Relaxed structures: amorphous Sn34Ga33In33 oxide

A learned potential made each cell by melting and quenching, and DFT then relaxed it at 0 K.

A cell of the glass, with its volume free (Ga12In12O62Sn13), relaxed in r2SCAN+rVV10:
99
Lattice="10.7372 0 0 0 10.7372 0 0 0 10.7372" pbc="T T T"
O 10.107 2.187 0.043
O 8.415 4.546 0.039
O 7.622 7.868 0.005
O 2.188 0.066 0.117
O 10.304 10.266 0.074
O 5.386 6.719 0.45
O 2.65 3.05 0.685
In 9.175 6.338 0.751
Sn 1.097 9.168 0.816
Sn 8.978 0.815 1.011
O 5.734 9.686 1.021
In 6.863 3.749 1.087
O 2.553 5.713 1.317
O 4.412 1.439 1.38
O 7.207 1.681 1.427
O 10.549 7.74 1.456
O 3.009 8.809 1.482
Ga 4.321 5.955 1.747
Sn 6.497 7.964 1.679
Ga 5.914 0.544 2.035
O 5.203 4.379 2.147
O 10.297 5.032 2.055
O 8.36 10.031 2.29
Ga 3.11 2.342 2.426
Ga 1.21 5.665 2.609
O 8.113 7.222 2.591
O 10.012 1.767 2.722
O 0.591 9.757 2.793
O 4.894 7.389 2.919
Sn 9.599 8.616 3.039
O 7.836 3.857 3.1
O 2.257 0.894 3.281
In 3.065 9.599 3.412
O 5.002 10.49 3.41
Sn 9.818 3.703 3.483
O 1.344 3.908 3.48
Ga 0.46 0.718 3.698
O 1.349 7.064 3.764
O 3.927 2.946 4.014
In 5.898 3.725 4.142
O 6.377 5.788 4.457
O 6.585 1.77 4.651
O 9.663 5.353 4.723
Ga 2.552 3.821 4.903
Sn 5.06 7.173 4.983
O 9.633 8.193 4.963
O 3.705 5.551 5.126
O 10.432 0.078 5.186
O 6.597 8.608 5.166
O 3.743 8.752 5.179
In 5.905 10.613 5.208
Ga 7.959 5.551 5.31
O 9.906 2.834 5.437
In 0.451 6.668 5.547
O 1.925 2.331 5.99
In 8.105 2.06 6.072
O 7.173 4.042 6.216
O 1.586 4.747 6.29
Sn 8.265 8.758 6.384
O 7.7 0.002 6.517
O 8.048 6.782 6.695
Ga 0.266 10.566 6.877
O 4.904 0.03 7.055
In 3.357 1.464 7.138
Sn 0.32 3.265 7.095
O 4.816 7.015 7.139
O 2.011 7.296 7.125
Sn 3.311 5.579 7.157
O 4.376 3.817 7.302
In 3.421 8.877 7.317
O 2.08 10.436 7.257
O 10.529 5.999 7.393
O 9.887 9.213 7.585
O 10.639 1.363 7.872
O 6.931 2.044 7.893
Sn 6.205 3.862 8.114
Ga 8.779 5.825 8.136
O 9.239 3.934 8.157
O 7.094 8.908 8.218
Sn 6.567 0.17 8.48
O 6.956 5.579 8.732
Sn 0.866 6.78 8.89
O 2.995 1.938 9.048
O 0.959 3.461 9.057
O 2.706 5.652 9.107
In 5.972 7.342 9.207
O 4.319 8.668 9.22
O 9.532 7.07 9.398
In 8.974 9.103 9.563
In 1.037 1.37 9.707
O 1.428 8.423 9.742
O 5.083 0.57 9.769
O 7.992 0.182 9.915
Ga 9.941 3.821 9.934
O 5.571 3.474 10.052
Ga 4.218 2.242 10.386
O 0.349 5.401 10.404
Ga 2.045 4.551 10.503
Sn 3.985 9.893 10.728

A cell of the glass, with its volume free (Ga13In13O65Sn13), relaxed in r2SCAN+rVV10:
104
Lattice="10.9674 0 0 0 10.9674 0 0 0 10.9674" pbc="T T T"
O 3.185 9.404 0.033
Sn 6.929 3.202 0.074
Sn 8.091 6.269 0.134
O 10.225 0.053 0.211
Ga 9.5 9.25 0.329
O 8.788 4.244 0.42
O 0.664 2.424 0.84
O 4.124 6.743 0.994
O 9.624 7.487 1.136
O 4.407 0.907 1.155
O 7.526 1.63 1.24
Ga 10.483 3.913 1.215
O 1.345 6.781 1.276
Sn 6.483 10.897 1.421
In 3.845 2.861 1.543
O 7.994 9.498 1.503
O 5.698 3.726 1.637
O 1.355 10.471 1.555
Sn 0.069 0.95 2.048
O 7.298 6.089 1.954
In 6.062 7.705 2.101
O 5.221 9.507 2.14
In 3.329 10.262 2.157
Ga 2.906 6.209 2.321
Ga 10.859 6.871 2.452
O 9.96 2.701 2.646
O 2.785 4.282 2.669
O 10.621 5.079 2.671
O 9.644 0.112 3.134
In 6.248 4.875 3.316
O 6.859 0.213 3.438
O 1.474 1.674 3.433
In 8.217 1.725 3.398
O 4.774 6.538 3.356
In 8.845 9.212 3.485
O 10.72 8.177 3.71
O 3.993 0.816 3.786
O 7.784 3.691 3.925
O 2.225 6.748 4.038
O 7.275 7.973 4.01
O 2.526 9.663 3.971
Ga 1.996 3.378 4.05
Sn 9.773 4.02 4.31
Ga 5.526 0.337 4.666
O 4.735 4.482 4.783
Sn 2.297 0.533 4.952
O 9.372 5.814 4.966
Sn 1.304 8.496 4.983
O 0.691 4.036 5.15
O 9.462 2.072 5.241
Sn 4.018 6.385 5.225
O 0.469 10.54 5.282
O 5.549 9.694 5.546
O 8.608 9.766 5.528
O 2.835 2.592 5.553
O 5.888 1.764 5.78
Ga 4.601 3.063 5.908
Sn 7.112 8.381 5.984
O 3.259 8.093 6.082
Sn 9.733 0.325 6.205
O 5.862 6.689 6.178
O 2.754 5.616 6.707
Ga 9.379 5.898 6.743
O 2.86 10.833 6.675
O 0.677 7.845 6.838
Ga 1.369 4.343 6.893
O 8.597 7.54 7.185
Sn 4.364 9.68 7.177
O 8.188 0.701 7.508
O 5.316 3.72 7.521
O 8.159 4.742 7.556
O 10.828 5.108 7.624
Ga 2.302 7.25 7.627
In 6.523 1.864 7.914
O 6.182 8.753 7.884
O 10.563 10.591 7.924
In 6.353 5.659 7.977
O 5.019 0.37 8.148
O 2.234 3.396 8.239
In 10.132 8.578 8.251
O 3.35 8.616 8.55
O 10.602 2.384 8.947
O 4.536 6.134 8.995
In 9.479 4.17 9.127
In 4.025 4.119 9.173
In 9.325 0.734 9.324
O 1.95 6.647 9.419
O 7.969 2.445 9.465
Ga 6.845 9.108 9.56
O 8.656 9.462 9.609
O 9.594 6.509 9.674
O 2.102 0.754 9.924
O 5.305 2.501 9.945
Sn 1.329 2.691 9.921
In 4.222 0.541 10.025
O 6.846 5.02 10.016
Sn 3.64 7.522 10.234
O 0.248 8.692 10.196
O 6.125 10.552 10.444
Ga 0.431 6.552 10.506
O 0.279 4.614 10.552
O 6.652 7.696 10.742
Ga 1.396 10.128 10.666
O 2.926 3.556 10.819

A cell of the glass, with its volume free (Ga12In12O62Sn13), relaxed in r2SCAN+rVV10:
99
Lattice="10.6808 0 0 0 10.6808 0 0 0 10.6808" pbc="T T T"
Ga 10.595 1.482 0.014
Ga 1.983 4.049 0.049
O 5.988 1.742 0.346
O 3.137 2.489 0.305
O 0.929 5.647 0.451
O 3.534 5.268 0.629
O 6.052 9.534 0.635
O 1.428 8.043 0.708
In 6.842 3.874 0.832
Sn 9.327 6.155 0.845
O 7.654 7.299 0.771
O 8.983 1.354 0.967
O 1.227 0.766 1.221
Sn 2.378 9.679 1.18
Ga 5.405 0.325 1.45
Sn 5.763 7.389 1.523
Sn 2.436 6.47 1.779
O 3.796 7.988 1.831
In 8.337 9.033 1.758
O 3.702 0.262 2.074
O 6.185 5.462 2.11
O 1.728 3.803 2.154
O 9.821 7.638 2.182
Sn 2.575 1.969 2.286
O 9.219 4.867 2.356
O 7.204 2.972 2.721
In 8.832 1.5 3
O 6.249 0.357 3.07
O 6.546 8.355 3.104
O 1.482 9.285 3.051
O 4.27 2.901 3.27
O 1.111 6.312 3.316
O 9.077 10.124 3.322
Sn 0.196 4.464 3.45
O 10.501 2.506 3.593
O 3.668 5.869 3.6
Ga 0.191 7.958 3.697
In 7.482 5.094 3.76
O 2.31 1.254 4.172
Sn 5.965 2.061 4.157
Ga 5.674 9.572 4.252
Ga 3.524 4.188 4.402
O 3.999 8.825 4.683
Ga 3.087 7.133 4.802
O 7.898 1.405 4.933
O 1.656 4.096 4.947
O 9.417 4.741 4.89
Sn 2.137 10.051 4.855
O 9.651 7.778 5.146
O 6.569 3.708 5.182
O 4.975 0.699 5.313
O 1.576 8.14 5.304
In 0.77 2.055 5.411
O 7.227 6.368 5.421
In 8.924 9.808 5.391
O 0.239 0.01 5.58
O 6.748 9.489 5.845
Ga 8.105 2.796 6.208
O 3.97 3.88 6.175
Sn 9.116 6.104 6.333
O 2.911 6.327 6.483
O 9.829 2.403 6.73
O 2.697 10.263 6.811
In 6.287 7.599 6.852
Sn 2.11 4.484 7.044
Sn 5.636 0.307 7.152
In 5.84 4.063 7.21
O 6.7 2.082 7.331
O 1.702 2.483 7.255
O 8.115 4.443 7.317
In 2.534 8.252 7.417
O 0.147 5.243 7.486
O 8.963 10.15 7.507
O 8.263 7.434 7.648
O 4.745 8.835 7.707
O 5.386 5.964 7.79
Ga 9.977 0.956 7.855
In 2.409 0.836 8.441
O 4.358 1.484 8.38
O 0.653 8.426 8.403
In 9.602 3.971 8.819
Sn 9.383 8.627 8.791
O 6.413 10.274 8.848
O 2.876 4.35 8.929
O 8.99 1.922 9.138
O 2.761 7.061 9.117
O 0.529 0.481 9.168
Sn 4.275 5.786 9.458
Ga 5.027 9.148 9.626
O 5.547 4.063 9.717
O 9.862 6.9 9.765
Ga 1.049 7.139 9.793
Ga 4.613 2.469 9.903
In 7.673 0.667 10.072
O 0.448 3.175 10.125
O 3.372 10.018 10.053
O 5.274 7.352 10.214
O 8.916 9.665 10.412
O 8.448 4.625 10.462

A cell of the glass, with its volume free (Ga12In12O62Sn13), relaxed in r2SCAN+rVV10:
99
Lattice="10.9129 0 0 0 10.9129 0 0 0 10.9129" pbc="T T T"
In 7.78 1.588 0.081
O 6.606 8.516 0.142
O 0.548 10.69 0.096
O 3.305 0.192 0.391
O 5.9 0.739 0.375
In 3.031 2.337 0.431
O 7.287 5.831 0.361
Ga 8.338 9.016 0.391
O 9.786 2.15 0.674
In 6.084 4.07 0.965
O 4.795 5.731 0.998
O 8.5 10.687 1.063
Ga 10.168 0.446 1.267
Ga 0.211 3.269 1.349
O 2.2 6.15 1.283
O 9.324 7.725 1.317
Sn 0.437 7.207 1.566
O 4.455 2.993 1.729
O 10.809 5.143 1.666
O 1.883 8.67 1.782
Sn 1.972 10.652 1.811
O 1.544 1.923 1.856
Ga 8.041 6.507 1.866
O 7.145 2.564 1.996
In 5.426 1.147 2.376
In 3.716 5.955 2.672
O 0.164 10.746 2.762
O 6.257 10.069 2.932
O 8.507 5.214 3.14
O 6.621 7.014 3.057
O 3.502 0.177 3.157
O 10.447 3.072 3.292
O 10.844 7.26 3.535
In 8.27 3.039 3.669
In 10.597 5.174 3.78
O 3.969 7.786 3.78
Ga 5.695 8.495 3.809
O 8.726 1.035 3.945
In 10.797 1.208 4.302
O 2.582 5.593 4.34
O 8.419 8.972 4.319
O 6.578 4.12 4.49
Ga 7.248 5.868 4.477
O 5.848 1.324 4.56
O 3.794 2.886 4.553
Sn 7.342 10.666 4.623
Sn 3.606 0.882 5.005
Ga 2.758 7.312 5.108
Sn 10.136 8.43 5.102
O 5.795 9.476 5.429
O 1.622 1.548 5.511
O 8.965 6.254 5.545
O 10.91 10.278 5.484
In 2.322 3.85 5.637
O 0.435 4.7 5.628
O 6.233 6.744 5.747
Sn 5.48 3.11 5.795
O 9.066 3.233 5.843
O 1.045 7.722 5.818
O 3.034 10.205 6.165
O 7.879 0.336 6.503
O 4.258 4.514 6.663
O 4.425 1.629 6.756
Sn 9.831 4.9 6.947
O 3.35 7.463 6.899
Sn 7.652 7.233 6.991
O 9.187 8.52 6.966
Sn 1.24 10.848 6.953
In 4.716 9.088 7.16
Sn 8.607 2.005 7.394
O 6.784 3.103 7.4
O 10.597 1.108 7.684
O 1.93 3.782 7.754
Sn 1.451 7.263 7.784
O 8.104 5.573 8.005
O 10.775 6.22 8.07
O 6.591 8.511 8.119
In 8.15 9.975 8.164
O 1.117 9.227 8.26
O 9.807 3.451 8.417
O 2.104 1.025 8.493
Ga 3.964 1.246 8.479
Sn 3.678 4.606 8.547
O 4.733 10.516 8.702
Sn 0.7 2.552 8.783
Ga 6.895 4.415 8.77
O 8.175 0.935 9.044
O 2.568 6.147 9.143
O 5.423 5.524 9.187
O 4.067 2.838 9.493
O 9.284 9.118 9.704
Ga 0.189 9.318 9.882
O 7.036 3.351 10.195
O 4.212 8.011 10.381
O 1.261 3.28 10.531
O 0.844 7.68 10.458
Ga 5.754 6.846 10.678
Ga 2.662 7.159 10.747
In 4.998 9.935 10.7

A cell of the glass, with its volume free (Ga12In12O62Sn13), relaxed in r2SCAN+rVV10:
99
Lattice="10.6426 0 0 0 10.6426 0 0 0 10.6426" pbc="T T T"
In 4.544 0.038 0.023
O 2.322 4.414 0.13
O 4.752 7.104 0.297
Ga 3.111 7.981 0.425
O 6.606 0.908 0.62
Sn 0.845 5.931 0.641
Ga 8.264 5.403 0.795
O 10.325 7.657 0.817
O 2.278 1.769 0.899
O 2.677 9.66 0.867
O 4.961 3.581 1.077
Sn 6.458 7.872 1.093
In 9.511 2.602 1.402
O 7.568 3.585 1.432
O 9.911 4.912 1.406
Ga 9.722 9.388 1.544
O 2.331 6.838 1.728
Sn 3.054 3.427 1.824
O 4.503 0.482 2.035
O 6.878 6.038 1.954
O 8.718 0.705 2.178
O 8.183 8.476 2.167
Sn 2.511 0.306 2.394
In 6.555 0.517 2.721
Sn 6.039 4.355 2.714
O 1.501 4.467 2.68
O 0.426 10.11 2.704
O 5.83 8.832 2.874
O 10.625 2.175 3.105
O 4.07 4.792 3.057
O 3.021 2.118 3.486
O 6.03 2.516 3.548
Sn 2.553 6.082 3.578
Ga 9.568 0.763 3.907
O 0.851 7.233 3.865
Ga 7.631 8.411 3.978
O 2.884 9.785 4.03
Ga 0.571 3.589 4.108
O 7.995 10.205 4.407
O 9.585 4.559 4.566
O 6.659 4.928 4.573
O 3.949 7.066 4.6
Sn 4.695 9.002 4.629
In 0.986 9.124 4.601
O 5.494 0.284 4.748
Sn 4.558 2.159 4.897
Ga 10.414 6.183 4.941
O 8.99 7.511 4.91
O 1.524 5.165 5.121
O 8.634 1.995 5.156
O 10.547 0.055 5.427
O 6.387 7.935 5.371
O 1.26 2.654 5.581
Sn 7.939 3.837 5.708
O 4.151 4.067 5.798
In 5.324 6.026 5.88
In 7.284 0.58 6.163
O 6.252 2.553 6.462
O 4.196 9.054 6.541
O 3.767 1.479 6.632
Sn 2.279 4.052 6.679
Ga 8.521 7.155 6.667
O 1.414 8.726 6.679
In 10.384 1.954 6.839
O 10.312 6.431 6.801
O 7.455 5.635 6.923
O 9.046 3.519 7.301
In 2.836 10.351 7.4
O 2.722 5.891 7.466
In 10.351 9.747 7.544
O 8.938 0.533 7.664
Ga 4.865 2.551 7.819
O 6.445 10.433 7.892
O 0.79 3.625 8.024
Sn 1.184 7.011 8.035
O 8.506 8.329 8.038
O 1.186 0.792 8.136
O 5.373 6.614 8.071
In 5.409 8.679 8.237
O 3.285 3.441 8.378
Ga 6.906 5.636 8.759
Ga 9.785 4.115 8.93
O 0.354 8.513 9.025
O 5.641 4.265 9.113
O 3.693 9.508 9.131
O 7.789 2.116 9.323
In 3.804 5.385 9.391
O 10.546 5.866 9.4
Sn 7.657 0.16 9.501
O 4.893 1.7 9.455
In 1.695 2.437 9.575
O 8.144 4.622 9.71
O 2.299 6.891 9.81
Ga 9.379 7.898 9.793
O 10.359 2.782 10.2
O 6.246 9.263 10.239
O 7.718 6.961 10.291
O 9.102 9.754 10.41
Sn 6.357 2.807 10.47
